Relaxed crystal structures

LaRh2Ge2 (I4/mmm), relaxed in r2SCAN:
{"group": "I4/mmm", "cell": {"a": 4.187, "c": 10.662}, "sites": [["La", "2a", 0, 0, 0], ["Rh", "4d", 0, 0.5, 0.25], ["Ge", "4e", 0, 0, 0.3715]]}

LaRh4Ge (P-6m2), relaxed in r2SCAN:
{"group": "P-6m2", "cell": {"a": 5.453, "c": 4.071}, "sites": [["La", "1a", 0, 0, 0], ["Ge", "1c", "1/3", "2/3", 0], ["Rh", "1e", "2/3", "1/3", 0], ["Rh", "3k", 0.4986, 0.5014, 0.5]]}

La2Rh7Ge3 (P-6m2), relaxed in r2SCAN:
{"group": "P-6m2", "cell": {"a": 5.58, "c": 7.796}, "sites": [["La", "1a", 0, 0, 0], ["La", "1b", 0, 0, 0.5], ["Ge", "1c", "1/3", "2/3", 0], ["Ge", "1e", "2/3", "1/3", 0], ["Ge", "1d", "1/3", "2/3", 0.5], ["Rh", "1f", "2/3", "1/3", 0.5], ["Rh", "6n", 0.4995, 0.5005, 0.2413]]}

LaRh2Ge2 (P4/nmm), relaxed in r2SCAN:
{"group": "P4/nmm", "origin": 2, "cell": {"a": 4.301, "c": 10.057}, "sites": [["La", "2c", 0.25, 0.25, 0.7565], ["Ge", "2a", 0.75, 0.25, 0], ["Rh", "2c", 0.25, 0.25, 0.1257], ["Rh", "2b", 0.75, 0.25, 0.5], ["Ge", "2c", 0.25, 0.25, 0.3726]]}

LaRh3Ge2 (Cccm), no spin, relaxed in r2SCAN:
{"group": "Cccm", "cell": {"a": 5.7, "b": 9.859, "c": 7.453}, "sites": [["La", "4c", 0, 0, 0], ["Rh", "4b", 0, 0.5, 0.25], ["Rh", "8k", 0.25, 0.25, 0.2716], ["Ge", "8l", 0.0279, 0.3321, 0]]}

LaRh3Ge2 (P6/mmm), no spin, relaxed in r2SCAN:
{"group": "P6/mmm", "cell": {"a": 5.67, "c": 3.768}, "sites": [["La", "1a", 0, 0, 0], ["Rh", "3g", 0.5, 0, 0.5], ["Ge", "2c", "1/3", "2/3", 0]]}

La3Rh10Ge5 (P-62m), no spin, relaxed in r2SCAN:
{"group": "P-62m", "cell": {"a": 9.742, "c": 3.842}, "sites": [["La", "3f", 0.6803, 0, 0], ["Rh", "1a", 0, 0, 0], ["Ge", "2c", "1/3", "2/3", 0], ["Ge", "3f", 0.3374, 0, 0], ["Rh", "3g", 0.1732, 0, 0.5], ["Rh", "6k", 0.5041, 0.1649, 0.5]]}
